Relaxed structures from a DFT study of these cases:
- TaCl5 adsorbed on bare W(110)
- the reaction TaCl5 → TaCl4* + Cl* on bare W(110)

They can include metastable forms and reference structures, such as a clean host or a free molecule. Learned potentials proposed many of the starting structures, and made any amorphous part.

A slab (Cl5TaW64), relaxed in r2SCAN+rVV10 with the first 32 atoms held:
70
Lattice="10.9511 0 0 -3.6504 10.3248 0 0 0 25" pbc="T T F"
W 0.913 1.291 6
W 3.65 1.291 6
W 6.388 1.291 6
W 9.126 1.291 6
W 0 3.872 6
W 2.738 3.872 6
W 5.476 3.872 6
W 8.213 3.872 6
W -0.913 6.453 6
W 1.825 6.453 6
W 4.563 6.453 6
W 7.301 6.453 6
W -1.825 9.034 6
W 0.913 9.034 6
W 3.65 9.034 6
W 6.388 9.034 6
W 0 0 8.235
W 2.738 0 8.235
W 5.476 0 8.235
W 8.213 0 8.235
W -0.913 2.581 8.235
W 1.825 2.581 8.235
W 4.563 2.581 8.235
W 7.301 2.581 8.235
W -1.825 5.162 8.235
W 0.913 5.162 8.235
W 3.65 5.162 8.235
W 6.388 5.162 8.235
W -2.738 7.744 8.235
W 0 7.744 8.235
W 2.738 7.744 8.235
W 5.476 7.744 8.235
W 0.908 1.277 10.47
W 3.643 1.288 10.482
W 6.373 1.299 10.476
W 9.122 1.293 10.472
W 2.722 3.842 10.459
W 0.001 3.869 10.486
W 5.467 3.878 10.471
W 8.2 3.884 10.476
W -0.898 6.445 10.482
W 1.814 6.461 10.473
W 4.585 6.477 10.459
W 7.301 6.461 10.482
W -1.818 9.029 10.479
W 0.925 9.023 10.483
W 3.653 9.034 10.486
W 6.399 9.043 10.47
W 8.212 0.032 12.62
W 7.294 2.586 12.616
W 10.008 2.572 12.62
W -1.811 5.152 12.627
W 3.64 5.17 12.553
W -2.736 7.743 12.626
W 0.026 7.725 12.646
W -3.645 10.321 12.622
W -0.911 10.323 12.626
W 1.839 10.315 12.628
W 1.812 2.555 12.668
W 4.565 2.576 12.739
W 0.884 5.158 12.715
W 6.394 5.163 12.738
W 2.733 7.772 12.716
W 5.496 7.764 12.668
Cl 1.554 3.837 14.818
Cl 4.203 7.578 14.819
Ta 4.207 4.771 15.04
Cl 4.571 2.442 15.306
Cl 6.523 5.203 15.306
Cl 3.165 5.502 16.995

A slab (Cl5TaW64), relaxed in r2SCAN+rVV10 with the first 32 atoms held:
70
Lattice="10.9511 0 0 -3.6504 10.3248 0 0 0 25" pbc="T T F"
W 0.913 1.291 6
W 3.65 1.291 6
W 6.388 1.291 6
W 9.126 1.291 6
W 0 3.872 6
W 2.738 3.872 6
W 5.476 3.872 6
W 8.213 3.872 6
W -0.913 6.453 6
W 1.825 6.453 6
W 4.563 6.453 6
W 7.301 6.453 6
W -1.825 9.034 6
W 0.913 9.034 6
W 3.65 9.034 6
W 6.388 9.034 6
W 0 0 8.235
W 2.738 0 8.235
W 5.476 0 8.235
W 8.213 0 8.235
W -0.913 2.581 8.235
W 1.825 2.581 8.235
W 4.563 2.581 8.235
W 7.301 2.581 8.235
W -1.825 5.162 8.235
W 0.913 5.162 8.235
W 3.65 5.162 8.235
W 6.388 5.162 8.235
W -2.738 7.744 8.235
W 0 7.744 8.235
W 2.738 7.744 8.235
W 5.476 7.744 8.235
W 0.933 1.277 10.484
W 3.665 1.282 10.492
W 6.402 1.315 10.468
W 9.133 1.29 10.48
W 0.009 3.859 10.468
W 2.736 3.873 10.469
W 5.473 3.876 10.479
W 8.231 3.88 10.468
W -0.92 6.445 10.458
W 1.811 6.463 10.48
W 4.545 6.462 10.474
W 7.289 6.454 10.466
W -1.811 9.023 10.485
W 0.917 9.034 10.483
W 3.645 9.047 10.481
W 6.394 9.033 10.477
W 10.031 2.55 12.638
W 1.827 2.566 12.632
W 4.506 2.646 12.636
W 7.336 2.574 12.645
W 0.918 5.103 12.608
W 9.102 5.131 12.581
W 3.656 5.169 12.624
W 6.371 5.18 12.617
W 5.478 7.738 12.629
W 8.173 7.734 12.623
W -3.633 10.321 12.637
W 4.627 10.288 12.629
W -0.041 7.683 12.68
W 1.866 10.322 12.712
W 2.698 7.775 12.777
W -0.878 10.286 12.784
Cl 5.848 1.861 14.515
Ta 1.091 9.021 14.962
Cl -0.407 7.142 15.122
Cl 2.911 7.341 15.209
Cl 2.746 0.09 15.282
Cl 2.034 9.986 16.862

A slab (Cl5TaW64), relaxed in r2SCAN+rVV10 with the first 32 atoms held:
70
Lattice="10.9511 0 0 -3.6504 10.3248 0 0 0 25" pbc="T T F"
W 0.913 1.291 6
W 3.65 1.291 6
W 6.388 1.291 6
W 9.126 1.291 6
W 0 3.872 6
W 2.738 3.872 6
W 5.476 3.872 6
W 8.213 3.872 6
W -0.913 6.453 6
W 1.825 6.453 6
W 4.563 6.453 6
W 7.301 6.453 6
W -1.825 9.034 6
W 0.913 9.034 6
W 3.65 9.034 6
W 6.388 9.034 6
W 0 0 8.235
W 2.738 0 8.235
W 5.476 0 8.235
W 8.213 0 8.235
W -0.913 2.581 8.235
W 1.825 2.581 8.235
W 4.563 2.581 8.235
W 7.301 2.581 8.235
W -1.825 5.162 8.235
W 0.913 5.162 8.235
W 3.65 5.162 8.235
W 6.388 5.162 8.235
W -2.738 7.744 8.235
W 0 7.744 8.235
W 2.738 7.744 8.235
W 5.476 7.744 8.235
W 0.899 1.283 10.47
W 3.646 1.291 10.469
W 6.389 1.29 10.465
W 9.126 1.285 10.469
W -0.003 3.853 10.482
W 2.727 3.885 10.474
W 5.463 3.88 10.481
W 8.223 3.868 10.49
W 7.314 6.445 10.479
W -0.913 6.46 10.482
W 1.844 6.468 10.476
W 4.563 6.459 10.485
W -1.821 9.031 10.473
W 0.913 9.035 10.481
W 3.66 9.044 10.47
W 6.388 9.029 10.481
W 5.469 0.016 12.622
W 8.208 0.001 12.627
W 4.577 2.564 12.604
W 7.279 2.565 12.614
W 0.97 5.228 12.64
W 6.417 5.155 12.629
W 5.468 7.726 12.63
W 8.22 7.721 12.643
W -0.894 10.307 12.648
W 7.277 10.315 12.61
W 1.791 2.55 12.673
W -0.901 2.568 12.703
W 9.104 5.163 12.699
W -0.063 7.801 12.672
W 2.766 7.76 12.658
W 3.691 5.123 12.757
Cl 1.24 7.002 14.631
Cl -1.096 3.863 14.839
Ta 1.688 4.113 14.943
Cl 2.225 1.792 15.149
Cl 3.864 5.023 15.285
Cl 1.003 4.594 17.148

A slab (Cl5TaW64), relaxed in r2SCAN+rVV10 with the first 32 atoms held:
70
Lattice="10.9511 0 0 -3.6504 10.3248 0 0 0 25" pbc="T T F"
W 0.913 1.291 6
W 3.65 1.291 6
W 6.388 1.291 6
W 9.126 1.291 6
W 0 3.872 6
W 2.738 3.872 6
W 5.476 3.872 6
W 8.213 3.872 6
W -0.913 6.453 6
W 1.825 6.453 6
W 4.563 6.453 6
W 7.301 6.453 6
W -1.825 9.034 6
W 0.913 9.034 6
W 3.65 9.034 6
W 6.388 9.034 6
W 0 0 8.235
W 2.738 0 8.235
W 5.476 0 8.235
W 8.213 0 8.235
W -0.913 2.581 8.235
W 1.825 2.581 8.235
W 4.563 2.581 8.235
W 7.301 2.581 8.235
W -1.825 5.162 8.235
W 0.913 5.162 8.235
W 3.65 5.162 8.235
W 6.388 5.162 8.235
W -2.738 7.744 8.235
W 0 7.744 8.235
W 2.738 7.744 8.235
W 5.476 7.744 8.235
W 0.893 1.305 10.484
W 3.636 1.294 10.468
W 6.383 1.281 10.458
W 9.111 1.3 10.486
W -0.013 3.883 10.492
W 2.74 3.87 10.469
W 5.489 3.862 10.48
W 8.211 3.876 10.483
W 4.578 6.439 10.474
W -0.894 6.474 10.468
W 1.83 6.452 10.479
W 7.314 6.452 10.481
W -1.828 9.041 10.48
W 3.656 9.024 10.466
W 6.385 9.04 10.477
W 0.914 9.054 10.468
W 10.942 0.015 12.636
W 1.81 2.578 12.632
W 4.505 2.567 12.609
W 0.993 5.13 12.635
W 3.655 5.17 12.624
W 2.76 7.733 12.618
W 5.47 7.744 12.629
W -0.018 7.774 12.645
W 8.158 7.792 12.629
W -0.94 10.308 12.638
W 1.803 10.292 12.581
W 4.568 10.283 12.623
W 7.257 2.523 12.681
W 9.11 5.2 12.712
W 9.989 2.601 12.784
W 6.431 5.136 12.776
Cl -0.194 6.134 14.515
Ta 8.143 4.035 14.962
Cl 6.87 1.997 15.123
Cl 5.952 5.192 15.209
Cl -0.829 2.618 15.282
Cl 8.738 5.245 16.863

A slab (Cl5TaW64), relaxed in r2SCAN+rVV10 with the first 32 atoms held:
70
Lattice="10.9511 0 0 -3.6504 10.3248 0 0 0 25" pbc="T T F"
W 0.913 1.291 6
W 3.65 1.291 6
W 6.388 1.291 6
W 9.126 1.291 6
W 0 3.872 6
W 2.738 3.872 6
W 5.476 3.872 6
W 8.213 3.872 6
W -0.913 6.453 6
W 1.825 6.453 6
W 4.563 6.453 6
W 7.301 6.453 6
W -1.825 9.034 6
W 0.913 9.034 6
W 3.65 9.034 6
W 6.388 9.034 6
W 0 0 8.235
W 2.738 0 8.235
W 5.476 0 8.235
W 8.213 0 8.235
W -0.913 2.581 8.235
W 1.825 2.581 8.235
W 4.563 2.581 8.235
W 7.301 2.581 8.235
W -1.825 5.162 8.235
W 0.913 5.162 8.235
W 3.65 5.162 8.235
W 6.388 5.162 8.235
W -2.738 7.744 8.235
W 0 7.744 8.235
W 2.738 7.744 8.235
W 5.476 7.744 8.235
W 0.916 1.293 10.48
W 3.653 1.292 10.467
W 6.403 1.278 10.491
W 9.126 1.293 10.474
W -0.003 3.869 10.48
W 2.737 3.869 10.474
W 5.461 3.884 10.49
W 8.211 3.87 10.467
W 1.82 6.436 10.468
W -0.923 6.462 10.48
W 4.54 6.455 10.473
W 7.304 6.454 10.477
W -1.814 9.026 10.48
W 0.91 9.033 10.477
W 3.674 9.032 10.473
W 6.394 9.051 10.468
W 0.014 0.033 12.601
W 2.743 0.006 12.634
W 5.443 0.029 12.608
W 1.839 2.579 12.632
W 4.555 2.579 12.628
W 7.31 2.583 12.628
W 10.026 2.583 12.632
W 0.898 5.129 12.601
W 6.421 5.133 12.608
W 9.122 5.155 12.635
W 2.692 7.709 12.63
W 5.521 7.778 12.63
W -2.705 7.728 12.689
W -0.033 7.758 12.689
W 3.65 5.18 12.782
W 4.565 10.306 12.783
Ta 4.11 7.742 14.938
Cl 6.62 7.601 14.962
Cl 1.601 7.887 14.964
Cl 3.902 5.286 15.228
Cl 4.311 10.2 15.228
Cl 4.111 7.742 17.338

A slab (Cl5TaW64), relaxed in r2SCAN+rVV10 with the first 32 atoms held:
70
Lattice="10.9511 0 0 -3.6504 10.3248 0 0 0 25" pbc="T T F"
W 0.913 1.291 6
W 3.65 1.291 6
W 6.388 1.291 6
W 9.126 1.291 6
W 0 3.872 6
W 2.738 3.872 6
W 5.476 3.872 6
W 8.213 3.872 6
W -0.913 6.453 6
W 1.825 6.453 6
W 4.563 6.453 6
W 7.301 6.453 6
W -1.825 9.034 6
W 0.913 9.034 6
W 3.65 9.034 6
W 6.388 9.034 6
W 0 0 8.235
W 2.738 0 8.235
W 5.476 0 8.235
W 8.213 0 8.235
W -0.913 2.581 8.235
W 1.825 2.581 8.235
W 4.563 2.581 8.235
W 7.301 2.581 8.235
W -1.825 5.162 8.235
W 0.913 5.162 8.235
W 3.65 5.162 8.235
W 6.388 5.162 8.235
W -2.738 7.744 8.235
W 0 7.744 8.235
W 2.738 7.744 8.235
W 5.476 7.744 8.235
W 0.924 1.289 10.466
W 3.668 1.281 10.474
W 6.402 1.281 10.48
W 9.133 1.298 10.458
W -0.018 3.864 10.468
W 2.74 3.868 10.479
W 5.477 3.87 10.469
W 8.205 3.884 10.469
W 1.812 6.428 10.468
W -0.92 6.454 10.48
W 4.548 6.461 10.492
W 7.28 6.467 10.484
W -1.831 9.036 10.477
W 0.918 9.022 10.481
W 3.646 9.035 10.483
W 6.374 9.045 10.485
W 0.041 0.009 12.623
W 2.735 0.006 12.629
W -0.89 2.613 12.581
W 1.842 2.564 12.617
W 4.557 2.574 12.624
W 7.294 2.641 12.609
W 3.708 5.098 12.636
W -1.818 5.194 12.637
W 0.878 5.169 12.645
W 6.387 5.177 12.632
W 8.196 7.747 12.636
W -0.064 7.78 12.63
W 8.253 0.061 12.681
W 2.697 7.746 12.711
W 5.441 7.783 12.784
W 1.864 10.294 12.777
Cl 2.365 5.882 14.515
Ta 3.473 9.046 14.962
Cl 8.622 0.598 15.122
Cl 5.303 0.4 15.209
Cl 5.469 7.652 15.282
Cl 2.533 8.083 16.864

A slab (Cl5TaW64), relaxed in r2SCAN+rVV10 with the first 32 atoms held:
70
Lattice="10.9511 0 0 -3.6504 10.3248 0 0 0 25" pbc="T T F"
W 0.913 1.291 6
W 3.65 1.291 6
W 6.388 1.291 6
W 9.126 1.291 6
W 0 3.872 6
W 2.738 3.872 6
W 5.476 3.872 6
W 8.213 3.872 6
W -0.913 6.453 6
W 1.825 6.453 6
W 4.563 6.453 6
W 7.301 6.453 6
W -1.825 9.034 6
W 0.913 9.034 6
W 3.65 9.034 6
W 6.388 9.034 6
W 0 0 8.235
W 2.738 0 8.235
W 5.476 0 8.235
W 8.213 0 8.235
W -0.913 2.581 8.235
W 1.825 2.581 8.235
W 4.563 2.581 8.235
W 7.301 2.581 8.235
W -1.825 5.162 8.235
W 0.913 5.162 8.235
W 3.65 5.162 8.235
W 6.388 5.162 8.235
W -2.738 7.744 8.235
W 0 7.744 8.235
W 2.738 7.744 8.235
W 5.476 7.744 8.235
W 0.909 1.29 10.476
W 3.639 1.291 10.467
W 6.384 1.295 10.481
W 9.129 1.29 10.454
W -0.019 3.851 10.457
W 2.734 3.872 10.492
W 5.465 3.882 10.492
W 8.206 3.872 10.485
W -0.909 6.446 10.481
W 1.824 6.453 10.486
W 4.563 6.458 10.494
W 7.299 6.463 10.454
W -1.817 9.026 10.468
W 0.92 9.034 10.482
W 6.388 9.037 10.478
W 3.672 9.052 10.454
W 0.028 0.023 12.619
W 2.74 0.008 12.629
W 5.424 0.029 12.614
W 8.186 0.023 12.643
W 7.345 2.501 12.63
W -0.888 2.559 12.648
W 1.886 2.559 12.637
W 9.055 5.205 12.623
W 8.21 7.747 12.609
W 4.537 2.601 12.685
W 0.903 5.136 12.691
W 6.358 5.181 12.667
W 5.553 7.692 12.657
W 0.001 7.761 12.748
W 2.723 7.788 12.691
W 3.57 5.197 12.77
Cl 6.142 3.431 14.548
Cl -0.807 4.177 14.595
Cl 4.431 8.743 14.585
Ta 1.765 6.498 14.74
Cl 3.676 5.297 15.427
Cl -0.178 7.726 15.357

A slab (Cl5TaW64), relaxed in r2SCAN+rVV10 with the first 32 atoms held:
70
Lattice="10.9511 0 0 -3.6504 10.3248 0 0 0 25" pbc="T T F"
W 0.913 1.291 6
W 3.65 1.291 6
W 6.388 1.291 6
W 9.126 1.291 6
W 0 3.872 6
W 2.738 3.872 6
W 5.475 3.872 6
W 8.213 3.872 6
W -0.913 6.453 6
W 1.825 6.453 6
W 4.563 6.453 6
W 7.301 6.453 6
W -1.825 9.034 6
W 0.913 9.034 6
W 3.65 9.034 6
W 6.388 9.034 6
W 0 0 8.235
W 2.738 0 8.235
W 5.476 0 8.235
W 8.213 0 8.235
W -0.913 2.581 8.235
W 1.825 2.581 8.235
W 4.563 2.581 8.235
W 7.301 2.581 8.235
W -1.825 5.162 8.235
W 0.913 5.162 8.235
W 3.65 5.162 8.235
W 6.388 5.162 8.235
W -2.738 7.744 8.235
W 0 7.744 8.235
W 2.738 7.744 8.235
W 5.475 7.744 8.235
W 0.918 1.28 10.466
W 3.647 1.296 10.477
W 6.385 1.297 10.48
W 9.127 1.31 10.468
W -0.005 3.862 10.458
W 2.723 3.881 10.486
W 5.456 3.887 10.484
W 8.199 3.876 10.469
W -0.899 6.443 10.48
W 1.823 6.457 10.483
W 4.55 6.464 10.493
W 7.303 6.452 10.469
W -1.81 9.021 10.475
W 0.926 9.033 10.481
W 6.392 9.033 10.479
W 3.669 9.056 10.469
W 2.732 0.001 12.629
W 5.42 0.049 12.63
W 8.195 0.031 12.646
W 1.83 2.54 12.623
W 10.016 2.549 12.581
W 4.554 2.597 12.637
W 7.274 2.564 12.638
W 9.068 5.148 12.609
W 6.373 5.159 12.632
W 5.556 7.711 12.636
W -2.733 7.751 12.625
W -3.628 10.315 12.618
W 0.869 5.104 12.681
W 2.721 7.781 12.713
W 3.602 5.182 12.784
W 0.042 7.717 12.777
Cl 4.369 8.715 14.515
Ta 1.754 6.615 14.963
Cl 0.481 4.578 15.122
Cl -0.435 7.773 15.21
Cl 3.734 5.199 15.283
Cl 2.349 7.823 16.865

A slab (Cl5TaW64), relaxed in r2SCAN+rVV10 with the first 32 atoms held:
70
Lattice="10.9511 0 0 -3.6504 10.3248 0 0 0 25" pbc="T T F"
W 0.913 1.291 6
W 3.65 1.291 6
W 6.388 1.291 6
W 9.126 1.291 6
W 0 3.872 6
W 2.738 3.872 6
W 5.476 3.872 6
W 8.213 3.872 6
W -0.913 6.453 6
W 1.825 6.453 6
W 4.563 6.453 6
W 7.301 6.453 6
W -1.825 9.034 6
W 0.913 9.034 6
W 3.65 9.034 6
W 6.388 9.034 6
W 0 0 8.235
W 2.738 0 8.235
W 5.476 0 8.235
W 8.213 0 8.235
W -0.913 2.581 8.235
W 1.825 2.581 8.235
W 4.563 2.581 8.235
W 7.301 2.581 8.235
W -1.825 5.162 8.235
W 0.913 5.162 8.235
W 3.65 5.162 8.235
W 6.388 5.162 8.235
W -2.738 7.744 8.235
W 0 7.744 8.235
W 2.738 7.744 8.235
W 5.476 7.744 8.235
W 6.403 1.321 10.449
W 0.927 1.278 10.484
W 3.648 1.287 10.467
W 9.131 1.289 10.474
W 0.003 3.861 10.465
W 2.736 3.874 10.476
W 5.471 3.877 10.489
W 8.212 3.883 10.492
W -0.916 6.448 10.465
W 1.813 6.466 10.484
W 4.553 6.464 10.484
W 7.292 6.465 10.461
W -1.811 9.025 10.487
W 0.912 9.033 10.482
W 3.649 9.044 10.469
W 6.393 9.036 10.475
W 0.001 0.003 12.628
W 5.495 0.019 12.618
W 8.219 0.004 12.628
W 1.834 2.589 12.628
W 4.535 2.611 12.641
W 10.037 2.574 12.639
W 0.913 5.12 12.623
W 9.117 5.139 12.593
W 3.599 5.202 12.624
W 5.471 7.732 12.625
W 8.167 7.73 12.62
W 7.348 2.54 12.652
W 6.366 5.189 12.675
W -0.049 7.695 12.704
W 2.717 7.78 12.774
W -0.883 10.315 12.765
Cl 6.036 3.468 14.552
Ta 1.106 9.301 14.929
Cl -0.312 7.308 15.142
Cl 2.633 0.162 15.267
Cl 2.916 7.674 15.272
Cl 5.833 0.456 16.334
